Relaxed structures: Pm-3m CsCl(110) on I4mm Pb2ZrTiO6(100) [perovskite (110)]

2 cells of CsCl(110) on 1 of Pb2ZrTiO6(100), with [1-10] along [010]; the film is strained by +1.2% and −1.8% in the plane and +0.2% along its normal. The learned potential PET-MAD placed the film on the substrate, for up to three pairs of terminations. DFT then relaxed up to 6 Å on each side of the interface, with the rest of the substrate held and the rest of the film rigid, and the same atoms of each slab alone.

The interface (14 Cl, 14 Cs, 42 O, 14 Pb, 7 Ti and 7 Zr atoms), relaxed in r2SCAN+rVV10:
98
Lattice="5.683 0 0 0 8.287 0 0 0 53.76" pbc="T T F"
O 4.354 2.398 7.253
O 1.814 6.647 7.293
Pb 3.121 4.222 7.976
Pb 2.779 0.2 8.252
O 5.481 4.531 8.384
Zr 0.247 6.495 8.428
O 0.293 0.46 8.483
Ti 5.592 2.329 8.519
O 1.728 2.713 9.368
O 4.044 6.805 9.631
O 4.578 2.457 10.012
O 1.276 6.538 10.066
O 2.655 0.429 11.087
Zr 2.811 2.402 11.12
Ti 2.923 6.496 11.116
O 3.03 4.661 11.193
Pb 0.16 0.108 11.264
Pb 5.585 4.305 11.317
O 1.462 6.78 12.568
O 4.221 6.78 12.568
O 1.379 2.637 12.651
O 4.304 2.637 12.651
Pb 2.841 0.069 14.031
O 0 0.53 14.031
Ti 0 2.364 14.031
Pb 2.841 4.212 14.031
O 0 4.537 14.031
Zr 0 6.49 14.031
O 1.379 2.637 15.41
O 4.304 2.637 15.41
O 1.462 6.78 15.493
O 4.221 6.78 15.493
Pb 0 0.069 16.872
O 2.841 0.393 16.872
Zr 2.841 2.346 16.872
Pb 0 4.212 16.872
O 2.841 4.674 16.872
Ti 2.841 6.507 16.872
O 1.379 2.637 18.334
O 4.304 2.637 18.334
O 1.462 6.78 18.251
O 4.221 6.78 18.251
Pb 2.841 0.069 19.714
O 0 0.53 19.714
Ti 0 2.364 19.714
Pb 2.841 4.212 19.714
O 0 4.537 19.714
Zr 0 6.49 19.714
O 4.071 6.77 21.018
O 1.379 2.637 21.093
O 4.304 2.637 21.093
O 1.344 6.79 21.3
Pb 5.574 0.162 22.423
Pb 0.129 4.391 22.489
O 2.643 4.688 22.535
O 3.053 0.438 22.617
Zr 2.85 2.404 22.581
Ti 2.837 6.514 22.587
O 4.531 6.549 23.543
O 1.206 2.393 23.888
O 1.773 6.893 24.156
O 3.92 2.769 24.35
Ti 5.544 2.269 25.121
O 0.344 4.596 25.057
O 5.33 0.413 25.192
Zr 5.54 6.527 25.264
Pb 2.85 0.041 25.522
Pb 2.256 3.996 25.995
O 3.973 6.545 26.401
O 0.406 2.625 26.767
Cl 1.318 6.649 27.617
Cs 4.98 0.706 28.704
Cs 4.842 4.571 28.817
Cl 2.188 2.638 29.317
Cl 4.948 6.814 31.73
Cs 2.118 0.626 31.964
Cl 4.968 2.672 32.027
Cs 2.101 4.713 31.955
Cs 4.956 0.6 34.831
Cl 2.114 2.672 34.831
Cs 4.956 4.743 34.831
Cl 2.114 6.815 34.831
Cs 2.114 0.6 37.732
Cl 4.956 2.672 37.732
Cs 2.114 4.743 37.732
Cl 4.956 6.815 37.732
Cs 4.956 0.6 40.633
Cl 2.114 2.672 40.633
Cs 4.956 4.743 40.633
Cl 2.114 6.815 40.633
Cs 2.122 0.603 43.554
Cl 4.958 2.671 43.567
Cs 2.122 4.747 43.554
Cl 4.958 6.814 43.567
Cl 2.105 2.67 46.436
Cl 2.105 6.813 46.436
Cs 4.952 0.6 46.452
Cs 4.952 4.743 46.452

The strained slab of Pm-3m CsCl(110) alone (14 Cl and 14 Cs atoms), relaxed in r2SCAN+rVV10:
28
Lattice="5.683 0 0 0 8.287 0 0 0 30.72" pbc="T T F"
Cs 4.958 0.608 6.634
Cl 2.112 2.68 6.65
Cs 4.956 4.756 6.629
Cl 2.112 6.825 6.654
Cs 2.115 0.606 9.539
Cl 4.958 2.68 9.53
Cs 2.119 4.748 9.533
Cl 4.956 6.817 9.529
Cs 4.962 0.608 12.47
Cl 2.121 2.68 12.47
Cs 4.962 4.752 12.47
Cl 2.121 6.824 12.47
Cs 2.121 0.608 15.371
Cl 4.962 2.68 15.371
Cs 2.121 4.752 15.371
Cl 4.962 6.824 15.371
Cs 4.962 0.608 18.272
Cl 2.121 2.68 18.272
Cs 4.962 4.752 18.272
Cl 2.121 6.824 18.272
Cs 2.128 0.612 21.193
Cl 4.964 2.679 21.206
Cs 2.128 4.755 21.193
Cl 4.964 6.822 21.206
Cs 4.959 0.608 24.091
Cl 2.112 2.678 24.075
Cs 4.959 4.752 24.091
Cl 2.112 6.822 24.075
